Relaxed structures: P4/nmm WO3(001) on P-31m BaSb2O6(10-12)

2 cells of WO3(001) on 1 of BaSb2O6(10-12), with [100] along [1-210]; the film is strained by +2.4% and +0.2% in the plane and −0.4% along its normal. The learned potential PET-MAD placed the film on the substrate, for up to three pairs of terminations. DFT then relaxed up to 6 Å on each side of the interface, with the rest of the substrate held and the rest of the film rigid, and the same atoms of each slab alone.

The interface (8 Ba, 120 O, 16 Sb and 24 W atoms), relaxed in r2SCAN+rVV10:
168
Lattice="5.3134 0 0 0 10.8561 0 0 0 56" pbc="T T F"
O 3.589 7.866 6.503
O 2.026 0.107 6.737
Sb 2.525 9.164 7.286
O 4.271 1.929 7.53
Ba 2.63 5.605 7.781
O 1.647 2.902 8.099
O 1.196 8.096 8.052
Sb 2.659 1.177 8.364
O 3.315 10.125 8.795
Sb 5.296 2.485 9.136
O 4.701 4.423 9.058
O 1.019 0.794 9.438
O 3.656 1.75 10.022
O 1.655 5.806 10.092
Ba 0.086 9.241 10.141
O 4.281 6.736 10.62
O 0.608 3.155 10.945
Sb 5.306 5.031 10.882
O 2.041 8.22 11.594
Sb 2.66 6.333 11.729
O 3.678 4.64 11.977
Ba 2.657 2.208 12.53
O 1.021 5.542 12.542
O 4.292 9.729 12.518
O 1.636 10.632 13.083
Sb 2.657 8.936 13.344
O 3.271 7.041 13.48
O 4.699 1.275 14.021
Sb 0 10.236 14.157
O 1.021 8.541 14.418
O 1.636 2.774 14.959
Ba 0 6.109 14.971
O 3.678 9.443 14.983
O 4.292 3.677 15.524
Sb 0 1.981 15.784
O 0.615 0.086 15.921
O 2.042 5.176 16.462
Sb 2.657 3.281 16.598
O 3.678 1.585 16.859
O 1.021 2.488 17.424
O 4.292 6.675 17.4
Ba 2.657 10.01 17.412
O 1.636 7.578 17.964
Sb 2.657 5.882 18.225
O 3.271 3.987 18.362
O 4.699 9.077 18.902
Sb 0 7.182 19.039
O 1.021 5.486 19.3
O 1.636 10.576 19.84
Ba 0 3.054 19.852
O 3.678 6.389 19.864
O 4.29 0.616 20.374
Sb 0 9.783 20.654
O 0.617 7.897 20.793
O 2.036 2.122 21.381
Sb 2.671 0.24 21.469
O 3.691 9.396 21.751
O 4.259 3.638 22.287
Ba 2.586 6.929 22.304
O 1.03 10.296 22.288
O 1.611 4.499 22.889
O 3.328 0.919 23.22
Sb 2.655 2.81 23.167
O 4.706 6.061 23.73
Sb 5.278 4.112 23.93
O 0.988 2.395 24.187
O 1.472 7.781 24.542
Ba 0.145 10.763 24.642
O 3.688 3.324 24.776
Sb 0.149 6.797 25.4
O 0.593 4.895 25.688
O 2.911 0.381 25.919
O 3.497 6.223 26.139
O 4.856 8.505 26.245
O 1.18 7.038 27.518
W 2.776 0.797 27.585
O 1.253 1.837 27.559
O 3.994 2.134 27.709
W 2.824 6.187 27.774
O 1.521 9.947 27.758
O 1.706 4.431 27.982
W 0.208 3.463 28.141
O 4.316 4.784 28.09
W 0.064 8.936 28.072
O 4.215 10.3 28.071
O 3.747 7.57 28.349
O 2.655 0.596 29.745
O 0.183 3.123 29.845
O 2.645 5.901 29.81
O 0.254 8.617 29.829
W 2.721 0.501 31.501
W 2.725 5.933 31.558
O 1.406 1.849 31.743
O 4.064 1.853 31.745
O 1.409 4.567 31.746
O 4.067 4.567 31.744
O 1.406 7.277 31.743
O 4.064 7.281 31.745
O 1.409 9.995 31.746
O 4.067 9.995 31.744
W 0.081 3.21 31.976
W 0.081 8.638 31.976
O 2.738 0.495 33.663
O 0.081 3.209 33.731
O 2.738 5.923 33.663
O 0.081 8.637 33.731
W 2.737 0.495 35.418
W 2.737 5.924 35.418
O 1.406 1.849 35.649
O 1.406 7.277 35.649
O 4.064 1.853 35.651
O 1.409 4.567 35.652
O 4.067 4.567 35.65
O 4.064 7.281 35.651
O 1.409 9.995 35.652
O 4.067 9.995 35.65
W 0.081 3.21 35.882
W 0.081 8.638 35.882
O 2.738 0.495 37.569
O 0.081 3.209 37.637
O 2.738 5.923 37.569
O 0.081 8.637 37.637
W 2.737 0.495 39.324
W 2.737 5.924 39.324
O 1.406 1.849 39.555
O 4.064 1.853 39.557
O 1.409 4.567 39.558
O 4.067 4.567 39.556
O 1.406 7.277 39.555
O 4.064 7.281 39.557
O 1.409 9.995 39.558
O 4.067 9.995 39.556
W 0.081 3.21 39.788
W 0.081 8.638 39.788
O 2.738 0.495 41.475
O 0.081 3.209 41.543
O 2.738 5.923 41.475
O 0.081 8.637 41.543
W 2.737 0.495 43.23
W 2.737 5.924 43.23
O 1.406 1.849 43.461
O 4.064 1.853 43.463
O 1.409 4.567 43.464
O 4.067 4.567 43.462
O 1.406 7.277 43.461
O 4.064 7.281 43.463
O 1.409 9.995 43.464
O 4.067 9.995 43.462
W 0.081 3.21 43.694
W 0.081 8.638 43.694
O 2.737 0.494 45.449
O 2.737 5.922 45.449
O 0.083 3.212 45.451
O 0.083 8.64 45.451
W 2.799 0.499 47.163
W 2.799 5.927 47.163
O 4.017 1.833 47.521
O 4.018 4.59 47.529
O 4.017 7.261 47.521
O 4.018 10.018 47.529
O 1.407 1.814 47.573
O 1.411 4.596 47.575
O 1.407 7.242 47.573
O 1.411 10.024 47.575
W 0.158 3.212 47.797
W 0.158 8.64 47.797
O 0.056 3.211 49.478
O 0.056 8.639 49.478

The strained slab of P4/nmm WO3(001) alone (72 O and 24 W atoms), relaxed in r2SCAN+rVV10:
96
Lattice="5.3134 0 0 0 10.8561 0 0 0 38.4" pbc="T T F"
O 2.819 0.571 7.377
O 2.818 5.998 7.377
W 2.703 0.57 9.057
W 2.703 5.998 9.057
O 4.168 1.946 9.342
O 1.46 1.966 9.28
O 1.459 4.602 9.28
O 4.167 4.622 9.341
O 1.46 7.394 9.28
O 4.168 7.374 9.341
O 1.459 10.03 9.279
O 4.167 10.05 9.341
W 0.064 3.284 9.697
W 0.064 8.712 9.697
O 2.775 0.569 11.344
O 2.775 5.997 11.344
O 0.13 3.285 11.422
O 0.13 8.713 11.422
W 2.775 0.57 13.091
W 2.775 5.998 13.091
O 1.444 1.924 13.344
O 4.102 1.928 13.346
O 1.447 4.641 13.348
O 4.104 4.642 13.346
O 1.444 7.352 13.344
O 4.102 7.356 13.346
O 1.447 10.069 13.348
O 4.104 10.07 13.346
W 0.118 3.284 13.578
W 0.118 8.712 13.578
O 2.775 0.57 15.264
O 0.119 3.284 15.333
O 2.775 5.998 15.264
O 0.119 8.712 15.333
W 2.775 0.57 17.019
W 2.775 5.998 17.019
O 1.444 1.924 17.25
O 4.102 1.928 17.252
O 1.447 4.641 17.254
O 4.104 4.642 17.252
O 1.444 7.352 17.25
O 4.102 7.356 17.252
O 1.447 10.069 17.254
O 4.104 10.07 17.252
W 0.118 3.284 17.484
W 0.118 8.712 17.484
O 2.775 0.57 19.17
O 0.119 3.284 19.239
O 2.775 5.998 19.17
O 0.119 8.712 19.239
W 2.775 0.57 20.925
W 2.775 5.998 20.925
O 1.444 1.924 21.156
O 4.102 1.928 21.158
O 1.447 4.641 21.16
O 4.104 4.642 21.158
O 1.444 7.352 21.156
O 4.102 7.356 21.158
O 1.447 10.069 21.16
O 4.104 10.07 21.158
W 0.118 3.284 21.39
W 0.118 8.712 21.39
O 2.775 0.57 23.076
O 0.119 3.284 23.145
O 2.775 5.998 23.076
O 0.119 8.712 23.145
W 2.775 0.57 24.831
W 2.775 5.998 24.831
O 1.444 1.924 25.062
O 4.102 1.928 25.064
O 1.447 4.641 25.066
O 4.104 4.642 25.064
O 1.444 7.352 25.062
O 4.102 7.356 25.064
O 1.447 10.069 25.066
O 4.104 10.07 25.064
W 0.118 3.284 25.296
W 0.118 8.712 25.296
O 2.775 0.569 27.05
O 0.121 3.287 27.053
O 2.775 5.997 27.05
O 0.121 8.715 27.053
W 2.836 0.574 28.765
W 2.836 6.002 28.765
O 4.055 1.908 29.122
O 4.056 4.664 29.13
O 4.055 7.336 29.122
O 4.056 10.092 29.13
O 1.445 1.889 29.174
O 1.448 4.671 29.176
O 1.445 7.317 29.174
O 1.448 10.099 29.176
W 0.195 3.287 29.399
W 0.195 8.715 29.399
O 0.093 3.285 31.079
O 0.093 8.713 31.079
